Relaxed structures: P63/mmc Os(0001) on P42/mnm TiO2(101)

4 cells of Os(0001) on 1 of TiO2(101), with [1-100] along [010]; the film is strained by +0.0% and −2.9% in the plane and +0.8% along its normal. The learned potential PET-MAD placed the film on the substrate, for up to three pairs of terminations. DFT then relaxed up to 6 Å on each side of the interface, with the rest of the substrate held and the rest of the film rigid, and the same atoms of each slab alone.

The interface (32 O, 24 Os and 16 Ti atoms), relaxed in r2SCAN+rVV10:
72
Lattice="4.5875 0 0 0 5.4581 0 0 0 44.8" pbc="T T F"
O 0.961 1.795 6.598
O 1.33 4.523 6.599
Ti 0.228 0.342 7.403
Ti 2.066 3.07 7.403
O 3.197 1.435 8.042
O 3.683 4.165 8.044
O 0.923 0.213 9.075
O 1.37 2.943 9.076
Ti 2.401 1.361 9.755
Ti 4.48 4.089 9.753
O 3.674 2.569 10.544
O 3.206 5.298 10.544
O 1.404 1.347 11.513
O 0.891 4.076 11.514
Ti 0 2.554 12.281
Ti 2.294 5.283 12.281
O 3.689 0.998 13.037
O 3.192 3.727 13.037
O 0.898 2.507 14.01
O 1.396 5.237 14.01
Ti 0 0.952 14.767
Ti 2.294 3.681 14.767
O 3.192 2.125 15.523
O 3.689 4.854 15.523
O 0.898 0.905 16.496
O 1.396 3.634 16.496
Ti 2.294 2.078 17.252
Ti 0 4.807 17.252
O 3.192 0.522 18.009
O 3.689 3.251 18.009
O 1.396 2.032 18.982
O 0.898 4.761 18.982
Ti 2.294 0.476 19.738
Ti 0 3.205 19.738
O 3.683 1.644 20.491
O 3.184 4.378 20.491
O 1.385 0.428 21.462
O 0.888 3.152 21.464
Ti 0.005 1.561 22.204
Ti 2.306 4.333 22.22
O 3.675 0.039 22.974
O 3.18 2.769 22.959
O 0.907 1.546 23.939
O 1.36 4.279 23.936
Ti 2.277 2.618 24.621
Ti 0.029 5.35 24.744
O 3.546 3.945 25.349
O 3.308 1.234 25.351
Os 3.392 1.268 27.364
Os 1.113 2.641 27.41
Os 3.398 3.997 27.363
Os 1.103 5.381 27.401
Os 1.861 1.281 29.5
Os 4.158 2.639 29.493
Os 1.86 3.999 29.505
Os 4.167 5.366 29.481
Os 3.41 1.268 31.644
Os 3.41 4.007 31.649
Os 1.11 2.638 31.651
Os 1.113 5.368 31.656
Os 1.859 1.273 33.868
Os 4.152 2.638 33.868
Os 1.859 4.002 33.868
Os 4.152 5.367 33.868
Os 3.394 1.274 36.062
Os 1.101 2.638 36.062
Os 3.394 4.003 36.062
Os 1.101 5.367 36.062
Os 1.85 1.275 38.166
Os 4.144 2.639 38.166
Os 1.85 4.004 38.166
Os 4.144 5.369 38.166

The slab of P42/mnm TiO2(101) alone (32 O and 16 Ti atoms), relaxed in r2SCAN+rVV10:
48
Lattice="4.5875 0 0 0 5.4581 0 0 0 32" pbc="T T F"
O 0.961 1.795 6.588
O 1.33 4.523 6.589
Ti 0.228 0.342 7.393
Ti 2.066 3.07 7.393
O 3.197 1.435 8.032
O 3.683 4.165 8.034
O 0.923 0.213 9.065
O 1.37 2.943 9.066
Ti 2.401 1.361 9.745
Ti 4.48 4.089 9.743
O 3.674 2.569 10.534
O 3.206 5.298 10.534
O 1.404 1.347 11.503
O 0.891 4.076 11.505
Ti 0 2.554 12.271
Ti 2.294 5.283 12.271
O 3.689 0.998 13.027
O 3.192 3.727 13.027
O 0.898 2.507 14
O 1.396 5.237 14
Ti 0 0.952 14.757
Ti 2.294 3.681 14.757
O 3.192 2.125 15.513
O 3.689 4.854 15.513
O 0.898 0.905 16.486
O 1.396 3.634 16.486
Ti 2.294 2.078 17.242
Ti 0 4.807 17.242
O 3.192 0.522 17.999
O 3.689 3.251 17.999
O 1.396 2.032 18.972
O 0.898 4.761 18.972
Ti 2.294 0.476 19.728
Ti 0 3.205 19.728
O 3.696 1.67 20.498
O 3.184 4.399 20.498
O 1.385 0.453 21.459
O 0.909 3.182 21.459
Ti 0.095 1.661 22.25
Ti 2.199 4.39 22.249
O 3.669 0.071 22.935
O 3.212 2.8 22.935
O 0.906 1.598 23.956
O 1.387 4.327 23.956
Ti 2.51 2.664 24.614
Ti 4.371 5.393 24.614
O 3.271 1.228 25.405
O 3.61 3.956 25.405

The strained slab of P63/mmc Os(0001) alone (24 Os atoms), relaxed in r2SCAN+rVV10:
24
Lattice="4.5875 0 0 0 5.4581 0 0 0 24" pbc="T T F"
Os 3.414 1.188 6.615
Os 1.121 2.553 6.615
Os 3.414 3.917 6.615
Os 1.121 5.282 6.615
Os 1.872 1.188 8.706
Os 4.166 2.553 8.706
Os 1.872 3.917 8.706
Os 4.166 5.282 8.706
Os 3.419 1.188 10.869
Os 1.125 2.553 10.869
Os 3.419 3.917 10.869
Os 1.125 5.282 10.869
Os 1.878 1.188 13.084
Os 4.172 2.553 13.084
Os 1.878 3.917 13.084
Os 4.172 5.282 13.084
Os 3.413 1.189 15.278
Os 1.12 2.554 15.278
Os 3.413 3.918 15.278
Os 1.12 5.283 15.278
Os 1.869 1.19 17.382
Os 4.163 2.555 17.382
Os 1.869 3.919 17.382
Os 4.163 5.284 17.382
